Relaxed crystal structures

Pb2MgOsO6 (I4/m), relaxed in r2SCAN:
{"group": "I4/m", "cell": {"a": 5.568, "c": 8.043}, "sites": [["Pb", "4d", 0, 0.5, 0.25], ["Mg", "2a", 0, 0, 0], ["Os", "2b", 0, 0, 0.5], ["O", "4e", 0, 0, 0.2609], ["O", "8h", 0.2181, 0.3016, 0]]}

Pb2CrOsO6 (R-3), relaxed in r2SCAN:
{"group": "R-3", "cell": {"a": 5.572, "c": 13.547}, "sites": [["Pb", "6c", 0, 0, 0.2496], ["Cr", "3a", 0, 0, 0], ["Os", "3b", 0, 0, 0.5], ["O", "18f", 0.2027, 0.3345, 0.0837]]}
